Relaxed structures from a DFT study of S at the coincidence interface of Ru(0001) with β-Si3N4(0001)

They can include metastable forms and reference structures, such as a clean host or a free molecule. Learned potentials proposed many of the starting structures, and made any amorphous part.

A slab (N96Ru150SSi72), relaxed in r2SCAN with the first 67 atoms held:
319
Lattice="13.5215 0 0 -6.7608 11.71 0 0 0 35.77" pbc="T T F"
N 11.282 1.07 15.294
N 2.063 1.39 15.295
N 6.953 1.432 15.294
N 4.525 4.998 15.295
N 0.169 5.326 15.295
N 8.827 5.316 15.28
N -2.257 8.893 15.28
N 2.044 9.211 15.294
N 6.948 9.215 15.28
Si 5.221 1.648 15.429
Si -1.186 2.462 15.429
Si 9.543 3.704 15.356
Si -1.563 5.524 15.421
Si 5.563 6.399 15.421
Si 2.723 7.604 15.429
Si 5.194 9.401 15.356
Si -1.219 10.318 15.356
Si -4.003 11.5 15.421
N 4.496 0.027 15.486
N -2.228 3.9 15.486
N 4.488 7.787 15.486
N 9.013 0.001 16.692
Si 10.805 0.17 16.692
Si 7.971 1.469 16.692
N 8.974 2.833 16.679
N 2.252 3.904 16.69
Si 8.375 6.158 16.708
N -4.508 7.808 16.66
Si -2.761 8.08 16.708
Si 7.904 9.185 16.708
Si 1.502 10.075 16.692
N -0.181 10.261 16.679
N 4.724 10.329 16.679
Si 1.597 2.174 16.758
N -0.166 2.264 16.848
N 4.882 2.631 16.848
Si 4.079 4.202 16.758
Si 1.082 5.337 16.758
N 2.041 6.818 16.848
N -2.109 6.414 16.856
N 6.606 6.427 16.856
N -4.501 10.583 16.856
Ru -3.128 5.488 18.645
Ru 6.313 7.772 18.645
Ru -3.189 10.163 18.645
Ru 2.24 0.791 18.666
Ru -0.457 0.888 18.69
Ru 6.22 3.066 18.69
Ru 9.002 3.11 18.708
Ru 4.955 5.45 18.666
Ru 7.588 5.405 18.734
Ru -0.438 5.472 18.666
Ru -1.716 7.775 18.734
Ru 0.995 7.76 18.69
Ru -0.434 10.147 18.708
Ru -5.877 10.243 18.734
Ru 4.95 10.166 18.708
Ru 4.944 0.763 18.763
Ru 3.578 3.05 18.85
Ru -1.814 3.144 18.763
Ru 0.849 3.183 18.85
Ru 2.329 5.48 18.85
Ru -4.508 7.808 18.815
Ru 3.627 7.806 18.763
Ru 7.614 0.785 18.866
Ru 10.392 0.82 18.866
Ru 2.272 10.108 18.866
S 4.621 11.323 5.427
N 4.486 0.004 6.502
N 11.259 3.8 6.506
N 4.498 7.946 6.477
N 11.429 0.859 6.695
N 2.023 1.421 6.705
N 6.958 1.42 6.701
N 4.484 5.09 6.746
N 0.193 5.236 6.704
N 8.842 5.327 6.703
N -2.26 8.862 6.687
N 1.947 9.22 6.686
N 6.947 9.295 6.721
Si 5.344 9.595 6.713
Si 2.784 0.027 6.948
Si 5.372 1.451 6.945
Si 12.142 2.363 6.923
Si 9.55 3.915 6.937
Si 2.822 7.897 6.921
Si -1.454 10.223 6.932
Si -1.386 5.299 6.955
Si 5.292 6.472 6.953
Si 4.009 4.139 8.047
Si 1.225 5.338 8.043
Si 8.29 6.212 8.042
Si -2.767 7.992 8.034
Si 7.942 9.22 8.032
Si 1.505 10.083 8.04
Si 7.953 1.415 8.055
Si 1.563 2.294 8.064
N 4.691 2.463 8.141
N 9.084 2.811 8.142
N 2.253 3.91 8.076
N -2.068 6.325 8.137
N 2.285 6.774 8.129
N -4.507 7.805 8.059
N -0.259 10.35 8.146
N 2.237 11.709 8.065
Si 10.725 0.111 8.17
N -0.251 2.477 8.163
N 6.529 6.454 8.152
N 4.691 10.261 8.206
N -4.459 10.648 8.166
N -2.255 3.913 9.55
N 4.5 0.012 9.557
N 11.269 1.035 9.575
N 1.984 1.432 9.58
N 6.997 1.482 9.57
Si 5.235 1.636 9.618
Si -1.228 2.471 9.641
Si 9.49 3.739 9.609
N 4.536 4.909 9.582
N 8.73 5.324 9.556
N 0.247 5.379 9.567
Si -1.506 5.535 9.618
Si 5.543 6.358 9.615
Si 2.726 7.636 9.608
N 4.497 7.794 9.557
N -2.226 8.804 9.557
N 1.967 9.235 9.563
N 7.007 9.267 9.574
Si 5.256 9.409 9.592
Si -1.232 10.264 9.609
Si -4.033 11.536 9.623
N 9.012 0.001 11.012
Si 10.768 0.175 11.023
Si 7.972 1.43 11.006
Si 1.539 2.296 11.017
N 9.013 2.867 11.026
N 2.251 3.907 11.023
Si 4.008 4.093 11.013
Si 1.217 5.337 11.009
Si 8.289 6.196 10.996
N -2.021 6.377 11.043
N 6.531 6.369 11.048
N 2.244 6.774 11.043
N 9.015 7.802 11.004
Si -2.756 7.991 10.995
Si 7.976 9.231 10.997
Si 1.528 10.094 11.001
N -0.234 10.281 11.027
N 4.741 10.277 11.028
N -0.229 2.471 11.052
N 4.732 2.477 11.05
N -4.51 10.673 11.051
N 6.983 1.458 12.45
N 8.771 5.326 12.439
N -2.239 8.838 12.438
N 2.004 9.226 12.447
N 6.988 9.255 12.444
N 4.502 0.004 12.499
N 11.29 1.032 12.453
N 2.008 1.422 12.459
Si 5.22 1.62 12.5
Si -1.213 2.477 12.507
Si 9.511 3.722 12.468
N -2.252 3.906 12.494
N 4.522 4.937 12.46
N 0.223 5.355 12.455
Si -1.534 5.522 12.495
Si 5.545 6.378 12.495
Si 2.747 7.62 12.495
N 4.506 7.805 12.499
Si 5.226 9.42 12.465
Si -1.22 10.285 12.468
Si -4.015 11.525 12.498
N 9.013 0 13.914
Si 10.776 0.179 13.886
Si 7.975 1.437 13.882
Si 1.539 2.288 13.896
N -0.218 2.465 13.944
N 4.735 2.485 13.943
N 9.02 2.867 13.893
N 2.252 3.905 13.923
Si 4.011 4.096 13.895
Si 1.209 5.334 13.893
Si 8.295 6.196 13.872
N -2.03 6.381 13.938
N 6.539 6.375 13.94
N 2.24 6.766 13.941
N -4.508 7.807 13.896
Si -2.754 7.993 13.871
Si 7.975 9.234 13.873
Si 1.527 10.092 13.881
N -0.233 10.283 13.894
N 4.732 10.273 13.895
N -4.511 10.667 13.941
Ru 0.914 1.538 20.807
Ru 3.59 1.502 20.829
Ru 6.286 1.565 20.815
Ru 11.734 1.575 20.816
Ru -0.495 3.942 20.829
Ru 4.968 3.925 20.807
Ru 7.649 3.887 20.795
Ru 10.34 3.919 20.768
Ru 0.873 6.241 20.806
Ru 9.008 6.202 20.791
Ru 3.661 6.26 20.828
Ru -3.117 8.603 20.791
Ru -0.434 8.584 20.795
Ru 2.259 8.562 20.817
Ru 4.985 8.6 20.769
Ru 7.627 8.61 20.79
Ru -1.807 10.896 20.767
Ru 6.304 10.945 20.794
Ru 8.99 1.58 20.888
Ru 2.252 3.901 20.854
Ru -1.828 6.234 20.871
Ru 6.312 6.271 20.871
Ru -4.489 10.912 20.87
Ru 0.894 10.898 20.887
Ru 3.634 10.936 20.889
Ru 2.248 0.773 22.944
Ru 0.883 3.117 22.949
Ru 3.617 3.11 22.948
Ru -0.456 5.471 22.944
Ru 2.256 5.482 22.947
Ru 4.964 5.465 22.944
Ru 7.664 5.461 22.939
Ru 10.348 5.459 22.946
Ru -1.802 7.811 22.94
Ru 6.312 7.824 22.947
Ru -3.144 10.139 22.947
Ru 7.656 10.149 22.94
Ru 4.962 0.764 22.965
Ru 7.645 0.776 22.958
Ru 10.369 0.796 22.958
Ru 13.065 0.784 22.954
Ru 6.306 3.117 22.953
Ru 9.012 3.144 22.954
Ru 11.701 3.127 22.964
Ru 0.906 7.808 22.953
Ru 3.616 7.818 22.965
Ru 9.013 7.806 22.959
Ru -0.471 10.137 22.954
Ru 2.265 10.14 22.957
Ru 4.976 10.14 22.955
Ru 0.903 1.56 25.111
Ru 3.601 1.559 25.109
Ru 6.306 1.562 25.114
Ru 9.012 1.56 25.113
Ru 11.722 1.559 25.115
Ru -0.45 3.903 25.109
Ru 2.252 3.901 25.087
Ru 4.954 3.902 25.11
Ru 7.659 3.903 25.107
Ru 10.362 3.905 25.111
Ru -1.807 6.243 25.115
Ru 0.899 6.239 25.111
Ru 3.606 6.24 25.11
Ru 6.31 6.245 25.114
Ru 9.011 6.242 25.103
Ru -3.154 8.583 25.102
Ru -0.453 8.582 25.107
Ru 2.251 8.579 25.114
Ru 4.961 8.587 25.113
Ru 7.661 8.587 25.102
Ru -4.507 10.923 25.116
Ru -1.806 10.921 25.113
Ru 0.901 10.924 25.115
Ru 3.605 10.927 25.115
Ru 6.312 10.927 25.109
Ru -0.449 0.777 27.248
Ru 2.253 0.777 27.237
Ru 4.955 0.775 27.25
Ru 7.661 0.776 27.24
Ru 10.365 0.776 27.24
Ru 0.9 3.119 27.241
Ru 3.604 3.117 27.24
Ru 6.307 3.12 27.248
Ru 9.011 3.12 27.24
Ru -0.452 5.46 27.236
Ru 2.253 5.46 27.24
Ru 4.956 5.46 27.236
Ru 7.662 5.462 27.239
Ru 10.363 5.463 27.242
Ru -1.806 7.803 27.24
Ru 0.898 7.8 27.248
Ru 6.311 7.804 27.242
Ru -3.157 10.141 27.242
Ru -0.452 10.142 27.241
Ru 2.252 10.144 27.241
Ru 4.958 10.146 27.241
Ru 7.661 10.142 27.24
Ru 11.717 3.12 27.251
Ru 3.606 7.802 27.251
Ru 9.013 7.802 27.253
Ru 0.899 1.56 29.289
Ru 3.605 1.555 29.288
Ru 6.309 1.559 29.287
Ru 9.012 1.556 29.288
Ru 11.719 1.555 29.288
Ru -0.453 3.898 29.288
Ru 2.253 3.898 29.28
Ru 4.953 3.896 29.287
Ru 7.662 3.899 29.287
Ru 10.364 3.901 29.287
Ru -1.803 6.24 29.293
Ru 0.903 6.239 29.288
Ru 3.604 6.241 29.288
Ru 6.307 6.24 29.293
Ru 9.012 6.24 29.29
Ru -3.156 8.582 29.29
Ru -0.454 8.583 29.288
Ru 2.25 8.58 29.287
Ru 4.96 8.584 29.288
Ru 7.661 8.582 29.29
Ru -4.509 10.926 29.294
Ru -1.805 10.922 29.287
Ru 0.901 10.925 29.288
Ru 3.603 10.926 29.289
Ru 6.31 10.922 29.287
